Relaxed surfaces of Li3Y2Rh4 (P-3m1)

Miller indices refer to the conventional cell with roughly a = 4.5 Å, c = 8.8 Å. A slab's termination, or an adsorbate's site, needn't be the most stable one. Unless it was free, the lattice is the bulk crystal's, which may come from another functional.

A (11-20) slab (15 Li, 20 Rh and 10 Y atoms), relaxed in r2SCAN:
45
Lattice="7.7524 0 0 0 8.4925 0 0 0 24.2517" pbc="T T F"
Y 5.147 1.683 7.541
Y 2.606 6.809 7.541
Li 0 0 7.645
Li 2.344 3.637 7.64
Li 5.409 4.855 7.64
Rh 2.544 1.013 7.788
Rh 5.209 7.479 7.788
Rh 7.615 2.888 7.865
Rh 0.137 5.604 7.865
Rh 3.875 2.955 9.73
Rh 3.877 5.537 9.73
Li 3.876 0 9.881
Rh 6.39 0.975 9.853
Li 6.43 3.652 9.916
Li 1.322 4.841 9.916
Rh 1.362 7.517 9.853
Y 1.251 1.829 9.959
Y 6.502 6.663 9.959
Li 0 0 12.126
Rh 2.586 0.808 12.126
Y 5.105 1.921 12.126
Rh 7.708 2.955 12.126
Li 2.571 3.585 12.126
Li 5.181 4.907 12.126
Rh 0.044 5.537 12.126
Y 2.647 6.571 12.126
Rh 5.166 7.684 12.126
Y 1.251 1.829 14.293
Li 6.43 3.652 14.335
Li 1.322 4.841 14.335
Y 6.502 6.663 14.293
Li 3.876 0 14.371
Rh 6.39 0.975 14.399
Rh 1.362 7.517 14.399
Rh 3.875 2.955 14.522
Rh 3.877 5.537 14.522
Rh 7.615 2.888 16.386
Rh 0.137 5.604 16.386
Rh 2.544 1.013 16.464
Rh 5.209 7.479 16.464
Li 0 0 16.607
Li 2.344 3.637 16.612
Li 5.409 4.855 16.612
Y 5.147 1.683 16.71
Y 2.606 6.809 16.71

A (01-13) slab (15 Li, 20 Rh and 10 Y atoms), relaxed in r2SCAN:
45
Lattice="4.4758 0 0 -2.2379 14.3995 0 0 0 24.6813" pbc="T T F"
Y 0 8.17 7.455
Li 0 5.043 7.637
Y 0 14.394 7.588
Li 0 11.256 7.696
Li 2.238 3.21 7.86
Rh 2.238 12.759 7.912
Rh 0 1.519 8.004
Rh 2.238 9.637 8.024
Rh 2.238 6.67 8.16
Rh 0 9.53 9.917
Rh 0 12.871 9.879
Rh 2.238 1.501 9.991
Rh 2.238 4.849 9.96
Y 0 3.158 10.138
Li 0 6.407 10.052
Li 2.238 8.182 10.104
Y 2.238 11.28 10.137
Li 2.238 14.381 10.053
Rh 0 8.102 12.073
Li 0 11.171 12.142
Li 2.238 3.13 12.341
Rh 0 4.771 12.324
Y 0 14.31 12.259
Rh 0 1.489 12.358
Y 2.238 6.35 12.422
Li 2.238 9.489 12.539
Rh 2.238 12.558 12.608
Y 0 3.103 14.543
Y 0 9.38 14.544
Li 0 6.279 14.628
Li 0 12.478 14.577
Li 2.238 14.253 14.63
Rh 2.238 1.411 14.721
Rh 2.238 4.759 14.691
Rh 2.238 7.789 14.803
Rh 2.238 11.13 14.764
Rh 0 13.99 16.522
Rh 0 4.742 16.678
Rh 0 11.023 16.657
Li 2.238 3.051 16.822
Rh 0 7.901 16.769
Li 0 1.218 17.045
Li 2.238 9.404 16.985
Y 2.238 6.266 17.093
Y 2.238 12.49 17.226

A (01-11) slab (18 Li, 24 Rh and 12 Y atoms), relaxed in r2SCAN with the first 20 atoms held:
54
Lattice="8.9517 0 0 -2.2379 9.3353 0 0 0 25.8787" pbc="T T F"
Li 0 5.446 11.176
Li 4.476 5.446 11.176
Li 2.238 1.609 11.507
Li 6.714 1.609 11.507
Li 2.238 7.108 11.838
Li 6.714 7.108 11.838
Rh 0 2.97 12.307
Rh 4.476 2.97 12.307
Rh 0 8.258 12.734
Rh 4.476 8.258 12.734
Y 2.238 4.369 13.088
Y 6.714 4.369 13.088
Y 0 0.46 13.452
Y 4.476 0.46 13.452
Rh 0 5.906 13.807
Rh 4.476 5.906 13.807
Rh 2.238 1.859 14.234
Rh 6.714 1.859 14.234
Li 2.238 7.056 14.702
Li 6.714 7.056 14.702
Li 2.332 4.207 7.754
Li -2.19 9.182 7.933
Li 2.203 9.329 7.877
Li 5.535 5.454 7.958
Li -0.21 5.736 8.306
Rh 6.699 1.203 8.903
Rh 2.257 1.513 8.852
Rh 2.137 6.489 9.448
Y -0.096 2.706 9.536
Rh 6.814 6.795 9.51
Y 4.559 2.749 9.575
Y 4.433 8.047 9.829
Y 0.063 8.298 9.938
Rh 6.719 4.277 10.21
Rh 2.203 4.071 10.289
Rh -0.047 0.201 10.652
Rh 4.542 0.224 10.663
Li 0.115 3.291 14.839
Li 4.435 3.3 14.839
Li 4.474 8.426 15.237
Li 0.092 8.422 15.321
Rh 6.635 4.515 15.767
Rh 2.252 4.784 15.779
Rh 4.463 0.33 16.304
Rh 0.507 0.544 16.311
Rh 7.807 2.292 16.624
Y -0.157 5.601 16.823
Y 2.424 2.358 16.979
Rh 5.301 2.617 17.002
Y 4.535 5.709 16.967
Rh 6.611 7.524 16.996
Rh 2.213 7.277 17.096
Y 6.656 0.217 17.889
Li 0.065 8.629 18.023

A (10-12) slab (12 Li, 16 Rh and 8 Y atoms), relaxed in r2SCAN:
36
Lattice="4.4758 0 0 0 11.4988 0 0 0 26.4846" pbc="T T F"
Rh 2.238 1.381 7.69
Li 2.238 3.972 8.315
Rh 0 2.203 8.402
Y 0 6.593 8.594
Li 2.238 8.886 9.073
Y 0 11.161 9.138
Rh 0 4.302 9.861
Li 2.238 1.701 9.965
Rh 2.238 6.517 10.096
Rh 0 8.697 10.354
Rh 2.238 10.915 10.967
Li 0 1.873 11.25
Y 2.238 4.122 11.527
Li 0 6.316 11.781
Y 2.238 8.476 12.125
Li 0 10.683 12.343
Rh 2.238 1.523 12.606
Rh 0 3.857 13.064
Rh 2.238 6.074 13.421
Rh 0 8.408 13.879
Li 2.238 10.747 14.141
Y 0 1.455 14.36
Li 2.238 3.615 14.703
Y 0 5.809 14.958
Li 2.238 8.058 15.235
Rh 0 10.514 15.518
Rh 2.238 1.234 16.13
Rh 0 3.414 16.389
Li 0 8.23 16.52
Rh 2.238 5.629 16.624
Y 2.238 10.269 17.346
Li 0 1.045 17.412
Y 2.238 3.338 17.891
Rh 2.238 7.728 18.083
Li 0 5.959 18.17
Rh 0 8.55 18.795

A (0001) slab (6 Li, 8 Rh and 4 Y atoms), relaxed in r2SCAN:
18
Lattice="4.4758 0 0 -2.2379 3.8762 0 0 0 31.0479" pbc="T T F"
Li 2.238 1.292 7.493
Rh 0 0 8.623
Y 0 2.584 9.429
Rh 2.238 1.292 10.326
Li 0 0 11.307
Rh 0 2.584 12.196
Y 2.238 1.292 13.13
Rh 0 0 14.229
Li 0 2.584 14.909
Li 2.238 1.292 16.138
Rh 0 0 16.819
Y 0 2.584 17.918
Rh 2.238 1.292 18.852
Li 0 0 19.741
Rh 0 2.584 20.722
Y 2.238 1.292 21.619
Rh 0 0 22.425
Li 0 2.584 23.555

A (02-23) slab (21 Li, 28 Rh and 14 Y atoms), relaxed in r2SCAN with the first 21 atoms held:
63
Lattice="4.4758 0 0 -2.2379 20.5843 0 0 0 26.1271" pbc="T T F"
Rh 2.238 16.014 11.395
Li 2.238 2.19 11.464
Rh 0 8.95 11.534
Rh 0 3.667 12.019
Y 2.238 10.588 11.978
Li 0 17.3 12.08
Li 2.238 19.051 12.448
Y 2.238 5.179 12.55
Rh 0 12.1 12.509
Rh 0 6.817 12.994
Li 2.238 13.577 13.064
Rh 0 20.337 13.133
Y 0 1.39 13.578
Rh 0 15.054 13.618
Li 2.238 8.103 13.68
Li 0 9.853 14.047
Rh 2.238 2.903 14.108
Y 2.238 16.566 14.149
Rh 0 18.204 14.593
Li 0 4.38 14.663
Rh 2.238 11.14 14.732
Li -0.002 20.08 7.227
Li 2.238 5.197 7.295
Y 2.237 11.944 7.868
Rh 0 13.454 8.422
Y -0.001 8.311 8.647
Rh 2.236 20.262 8.727
Li 2.238 15.128 8.753
Li 0 17.052 8.777
Rh 2.237 1.33 9.038
Y 0 3.04 9.009
Rh 2.237 6.784 9.075
Rh 2.237 9.704 9.426
Rh 2.238 17.955 9.747
Rh 2.238 4.307 9.849
Li 0 11.307 9.945
Rh 2.238 12.83 10.346
Li -0.001 5.874 10.407
Y 0 19.711 10.484
Rh 0 1.049 10.858
Y 0 14.414 10.936
Li 2.238 7.759 11.186
Li 2.237 19.394 14.941
Y 0 12.74 15.191
Rh 2.238 5.521 15.269
Y 0 7.443 15.643
Li 2.239 0.695 15.72
Rh 2.238 14.323 15.781
Li 0 15.847 16.182
Rh 0 2.262 16.279
Rh 2.238 9.198 16.38
Rh 2.239 17.45 16.701
Y 2.238 3.53 17.118
Rh 0.001 5.24 17.089
Rh 2.239 20.369 17.053
Li 0 10.102 17.35
Rh 2.24 6.891 17.401
Li 2.238 12.025 17.374
Y 0.001 18.842 17.48
Rh 0 13.699 17.705
Y 2.239 15.209 18.259
Li 0 1.372 18.832
Li 0.002 7.074 18.9

A (12-35) slab (30 Li, 40 Rh and 20 Y atoms), relaxed in r2SCAN:
90
Lattice="11.4988 0 0 -2.6133 11.55 0 0 0 26.2264" pbc="T T F"
Y 3.014 0.096 7.746
Li -0.242 4.418 7.943
Li 5.543 8.873 8.063
Rh 1.676 2.299 8.161
Rh 7.087 6.764 8.299
Y 8.499 9.049 8.334
Li 3.7 11.35 8.323
Y 3.29 4.44 8.632
Rh 4.623 1.954 8.681
Rh 9.594 6.446 8.808
Li 8.018 1.953 8.865
Rh 1.242 6.236 9.051
Li -0.036 8.605 9.144
Li 6.455 4.193 9.301
Rh 6.721 10.879 9.36
Rh -1.475 10.881 9.543
Y 11.019 1.561 9.583
Y 2.994 8.275 9.622
Rh 4.979 6.337 9.717
Rh 9.386 3.948 9.928
Rh 1.598 10.705 9.948
Li 2.662 1.546 10.424
Rh 1.13 3.7 10.461
Li 7.928 6.154 10.519
Li 6.364 8.373 10.471
Rh 4.528 10.401 10.559
Rh 9.485 8.309 10.861
Y 5.748 1.323 10.989
Y -0.466 5.89 11.025
Rh 4.19 3.636 11.161
Li 2.655 5.785 11.394
Li 8.119 10.472 11.415
Rh 1.061 8.143 11.508
Li 8.771 0.952 11.569
Rh 7.514 3.417 11.616
Y -0.375 10.436 11.992
Rh 4.103 7.892 12.147
Li 10.476 3.137 12.195
Rh 0.469 1.064 12.305
Y 5.746 5.626 12.264
Li 2.623 10.105 12.514
Rh 7.722 7.806 12.638
Rh 3.708 0.983 12.847
Li 8.827 5.28 12.939
Y 2.091 3.231 13.019
Y 5.748 9.817 13.208
Li -0.987 7.768 13.288
Rh 6.745 0.515 13.379
Rh 0.118 5.242 13.588
Li 5.217 2.943 13.713
Rh 9.984 0.434 13.922
Y 2.094 7.422 13.962
Li 8.863 9.911 14.031
Rh 3.737 5.156 14.079
Y 8.215 2.612 14.235
Rh 0.326 9.631 14.611
Li 1.682 0.545 14.658
Rh 6.778 4.905 14.718
Li -0.279 2.576 14.811
Li 5.185 7.263 14.833
Rh 3.65 9.412 15.066
Y 4.705 0.175 15.237
Y 8.306 7.158 15.201
Rh 9.853 4.738 15.366
Rh 3.312 2.647 15.668
Li -0.088 6.893 15.707
Li 1.476 4.675 15.755
Rh 6.71 9.348 15.765
Li 5.178 11.502 15.802
Rh 6.242 2.343 16.279
Rh -1.546 9.1 16.298
Rh 2.861 6.711 16.509
Y 4.846 4.773 16.604
Y 8.32 11.487 16.643
Rh 9.314 2.167 16.684
Rh 1.119 2.169 16.866
Li 1.385 8.854 16.925
Li 7.876 4.443 17.082
Rh 6.598 6.812 17.175
Rh 9.745 6.601 17.418
Li -0.178 11.095 17.361
Rh 3.217 11.094 17.545
Y 4.55 8.608 17.595
Li 4.14 1.698 17.903
Y -0.659 3.999 17.892
Rh 0.753 6.284 17.927
Rh 6.164 10.749 18.066
Li 2.296 4.175 18.163
Li 8.081 8.63 18.284
Y 7.439 1.402 18.48

A (01-14) slab (18 Li, 24 Rh and 12 Y atoms), relaxed in r2SCAN:
54
Lattice="4.4758 0 0 0 17.6782 0 0 0 26.0674" pbc="T T F"
Li 2.238 2.879 7.634
Y 2.238 17.273 7.798
Rh 0 1.118 8.075
Li 2.238 14.223 8.332
Rh 0 15.72 8.328
Y 2.238 11.163 8.453
Rh 0 12.685 8.825
Li 2.238 8.072 9.01
Rh 0 9.763 9.318
Li 0 6.281 9.455
Rh 2.238 4.697 9.79
Y 0 3.096 9.91
Rh 2.238 1.455 9.958
Rh 2.238 16.109 10.288
Li 0 17.608 10.285
Rh 2.238 12.817 10.74
Y 0 14.564 10.738
Li 0 11.495 11.072
Li 2.238 9.766 11.251
Rh 0 8.217 11.35
Y 2.238 6.578 11.746
Rh 0 4.976 11.892
Li 2.238 3.361 12.118
Rh 0 1.755 12.345
Y 2.238 0.19 12.454
Li 2.238 14.758 12.724
Rh 0 16.196 13
Rh 2.238 11.681 13.068
Li 0 13.12 13.343
Y 0 10.009 13.614
Rh 2.238 8.444 13.722
Li 0 6.838 13.949
Rh 2.238 5.223 14.175
Y 0 3.621 14.322
Rh 2.238 1.982 14.717
Li 0 0.432 14.816
Li 2.238 16.382 14.995
Y 2.238 13.313 15.33
Rh 0 15.06 15.328
Li 2.238 10.269 15.782
Rh 0 11.768 15.78
Rh 0 8.744 16.11
Y 2.238 7.103 16.157
Rh 0 5.502 16.277
Li 2.238 3.918 16.613
Rh 2.238 0.436 16.75
Li 0 2.127 17.057
Rh 2.238 15.192 17.242
Y 0 16.714 17.614
Rh 2.238 12.158 17.739
Li 0 13.654 17.735
Rh 2.238 9.081 17.993
Y 0 10.605 18.269
Li 0 7.32 18.433

A (22-41) slab (30 Li, 40 Rh and 20 Y atoms), relaxed in r2SCAN with the first 34 atoms held:
90
Lattice="7.7524 0 0 3.8762 17.1318 0 0 0 26.2321" pbc="T T F"
Rh 7.752 13.326 11.066
Y 10.336 14.417 11.21
Rh 5.168 15.357 11.334
Li 7.752 16.255 11.452
Rh 6.46 0.021 11.57
Y 1.292 0.96 11.694
Rh 3.876 2.051 11.838
Li 6.46 2.72 11.926
Li 1.292 3.946 12.087
Rh 3.876 4.614 12.176
Y 6.46 5.705 12.319
Rh 9.044 6.645 12.443
Li 3.876 7.543 12.561
Rh 6.46 8.44 12.68
Y 9.044 9.38 12.803
Rh 3.876 10.471 12.947
Li 6.46 11.139 13.035
Li 9.044 12.366 13.197
Rh 3.876 13.034 13.285
Y 6.46 14.125 13.429
Rh 9.044 15.065 13.552
Li 3.876 15.962 13.671
Rh 6.46 16.86 13.789
Y 5.168 0.668 13.913
Rh 7.752 1.759 14.057
Li 2.584 2.427 14.145
Li 5.168 3.654 14.306
Rh 7.752 4.322 14.394
Y 2.584 5.413 14.538
Rh 5.168 6.353 14.662
Li 7.752 7.25 14.78
Rh 2.584 8.148 14.898
Y 5.168 9.088 15.022
Rh 7.752 10.179 15.166
Li 1.381 4.277 7.737
Y 6.531 6.372 7.804
Rh 3.894 5.81 7.911
Rh 9.122 7.122 8.106
Li 4.022 8.35 8.119
Y 9.126 9.866 8.206
Rh 6.637 9.027 8.424
Li 6.157 11.67 8.369
Rh 3.685 11.172 8.836
Li 9.228 12.946 8.82
Rh 3.985 13.841 8.983
Y 6.536 14.904 8.999
Rh 9.142 15.626 9.179
Li 3.932 16.638 9.163
Rh 2.613 0.434 9.436
Y 5.216 1.184 9.439
Rh 7.753 2.419 9.781
Li 2.559 3.019 9.822
Li 5.241 4.316 9.835
Rh 7.777 5.011 9.856
Y 2.636 6.063 10.194
Rh 5.249 6.973 10.167
Li 7.803 7.841 10.359
Rh 2.57 8.855 10.427
Rh 7.801 10.804 10.499
Y 5.184 9.717 10.625
Li 5.162 12.695 10.927
Li 10.284 11.44 10.958
Li 2.591 10.81 15.305
Li 5.221 12.065 15.274
Y 10.321 13.788 15.607
Rh 7.703 12.701 15.733
Rh 5.182 14.65 15.805
Li 7.702 15.664 15.873
Y 1.24 0.31 16.038
Rh 10.255 16.533 16.065
Rh 3.852 1.362 16.376
Li 6.387 2.057 16.397
Li 1.317 3.354 16.41
Rh 3.876 3.954 16.451
Y 6.412 5.189 16.793
Rh 9.015 5.939 16.796
Li 3.82 6.867 17.069
Rh 6.363 7.879 17.053
Y 8.969 8.602 17.233
Rh 3.767 9.664 17.25
Li 6.277 10.559 17.412
Rh 4.068 12.333 17.397
Rh 8.868 14.478 17.808
Li 9.348 11.835 17.863
Y 6.378 13.639 18.027
Li 3.73 15.155 18.113
Rh 6.383 16.383 18.126
Rh 7.734 0.563 18.321
Y 5.098 0.001 18.428
Li 2.495 2.096 18.495

A (12-31) slab (24 Li, 32 Rh and 16 Y atoms), relaxed in r2SCAN with the first 26 atoms held:
72
Lattice="9.5998 0 0 -4.3827 10.6308 0 0 0 26.7144" pbc="T T F"
Y 1.491 5.864 11.334
Rh -0.726 9.779 11.479
Rh 1.286 3.138 11.654
Li -1.173 7.171 11.846
Li 1.043 0.43 11.981
Li -1.122 4.32 12.117
Rh 6.018 8.353 12.309
Rh 8.03 1.713 12.483
Y 5.813 5.627 12.629
Y 3.577 9.551 12.778
Rh 5.743 2.835 12.923
Rh 3.373 6.825 13.098
Li 5.296 0.228 13.289
Li 3.13 4.117 13.425
Li 0.964 8.007 13.56
Rh 2.888 1.409 13.752
Rh 0.517 5.399 13.927
Y -1.7 9.314 14.072
Y 0.447 2.607 14.221
Rh -1.77 6.522 14.367
Rh -4.14 10.512 14.541
Li 7.383 3.915 14.733
Li 5.217 7.804 14.869
Li 7.434 1.063 15.004
Rh 4.975 5.096 15.196
Rh 2.604 9.086 15.371
Li 0.267 0.129 7.642
Li 7.62 4.159 7.871
Y 4.598 5.319 8.198
Rh 4.905 8.008 8.247
Y 2.604 9.323 8.328
Rh 6.608 1.466 8.611
Rh 4.26 2.653 8.719
Li -0.181 7.119 8.754
Rh 2.358 6.633 8.912
Li 4.307 0.02 9.004
Li 1.84 3.864 8.956
Rh 1.94 1.136 9.425
Rh -0.645 4.963 9.843
Rh 6.642 6.137 9.83
Y -2.705 8.953 9.769
Y -0.623 2.186 9.884
Rh 4.408 10.136 10.172
Li 6.295 3.517 10.315
Li 4.164 7.428 10.596
Li 6.4 0.586 10.846
Rh 3.933 4.694 10.756
Rh 1.496 8.668 10.779
Y 3.746 1.966 11.249
Y 4.802 2.337 15.49
Y 2.487 6.257 15.584
Li -0.142 7.62 15.965
Rh 2.371 3.513 16.074
Rh 0.378 10.129 16.148
Li 2.104 0.81 16.183
Li -0.033 4.658 16.532
Rh -2.476 8.723 16.584
Rh -0.354 2.009 17.005
Rh 6.961 3.226 16.984
Y 6.884 6.062 17.06
Y 4.649 9.792 17.126
Rh 4.311 7.012 17.362
Li 1.903 8.234 17.787
Rh 3.9 1.451 17.861
Li 4.478 4.253 17.867
Li 6.445 1.022 18.038
Rh 2.11 5.518 18.119
Rh -0.221 6.671 18.171
Rh 1.456 0.32 18.496
Y 1.7 2.938 18.643
Y -0.876 9.294 18.618
Li -1.369 3.925 18.987

A (02-25) slab (27 Li, 36 Rh and 18 Y atoms), relaxed in r2SCAN with the first 29 atoms held:
81
Lattice="4.4758 0 0 -2.2379 25.7703 0 0 0 26.6257" pbc="T T F"
Rh 2.238 15.689 11.311
Li 0 17.258 11.482
Rh 2.238 18.826 11.653
Y 0 20.423 11.791
Rh 2.238 22.12 11.815
Li 2.238 25.323 12.081
Li 0 23.536 12.16
Rh 2.238 0.968 12.426
Y 0 2.665 12.45
Rh 2.238 4.262 12.589
Li 0 5.83 12.76
Rh 2.238 7.399 12.93
Y 0 8.995 13.069
Rh 2.238 10.692 13.093
Li 0 12.108 13.438
Li 2.238 13.895 13.359
Rh 0 15.311 13.704
Y 2.238 17.008 13.728
Rh 0 18.605 13.866
Li 2.238 20.173 14.037
Rh 0 21.741 14.208
Y 2.238 23.338 14.346
Rh 0 25.035 14.37
Li 2.238 2.468 14.636
Li 0 0.681 14.715
Rh 0 3.884 14.981
Y 2.238 5.58 15.005
Rh 0 7.177 15.144
Li 2.238 8.745 15.314
Li 2.238 25.62 7.641
Y 0 3.171 7.809
Rh 2.238 1.643 8.02
Li 2.238 8.148 8.181
Rh 2.238 4.646 8.306
Li 0 6.353 8.288
Y 2.238 11.289 8.383
Rh 0 9.709 8.864
Li 2.238 14.319 8.948
Rh 0 12.683 9.013
Rh 0 15.798 9.236
Y 2.238 17.45 9.164
Li 0 22.512 9.302
Rh 0 18.969 9.552
Li 2.238 20.665 9.561
Rh 0 1.351 9.947
Y 0 25.544 9.911
Rh 2.238 23.931 9.998
Li 2.238 2.915 10.254
Rh 0 4.463 10.304
Y 2.238 6.108 10.541
Rh 0 7.765 10.523
Li 2.238 9.301 10.78
Li 0 11.018 10.926
Rh 2.238 12.32 11.03
Y 0 14.078 11.272
Rh 0 10.248 15.529
Y 2.238 11.897 15.529
Rh 0 13.673 15.763
Li 2.238 14.972 15.864
Li 0 16.685 16.014
Y 0 19.873 16.247
Rh 2.238 18.22 16.283
Rh 2.238 21.51 16.487
Li 0 23.053 16.498
Rh 0 2.089 16.756
Rh 2.238 24.643 16.754
Y 2.238 0.45 17.008
Li 0 5.338 17.229
Rh 2.238 7.019 17.245
Li 2.238 3.551 17.402
Rh 2.238 10.182 17.571
Y 0 8.524 17.675
Rh 2.238 13.304 17.777
Li 0 11.665 17.859
Rh 2.238 16.271 17.933
Y 0 14.698 18.412
Li 2.238 19.639 18.519
Rh 0 21.318 18.461
Li 0 17.848 18.609
Rh 0 24.222 18.706
Y 2.238 22.844 18.941
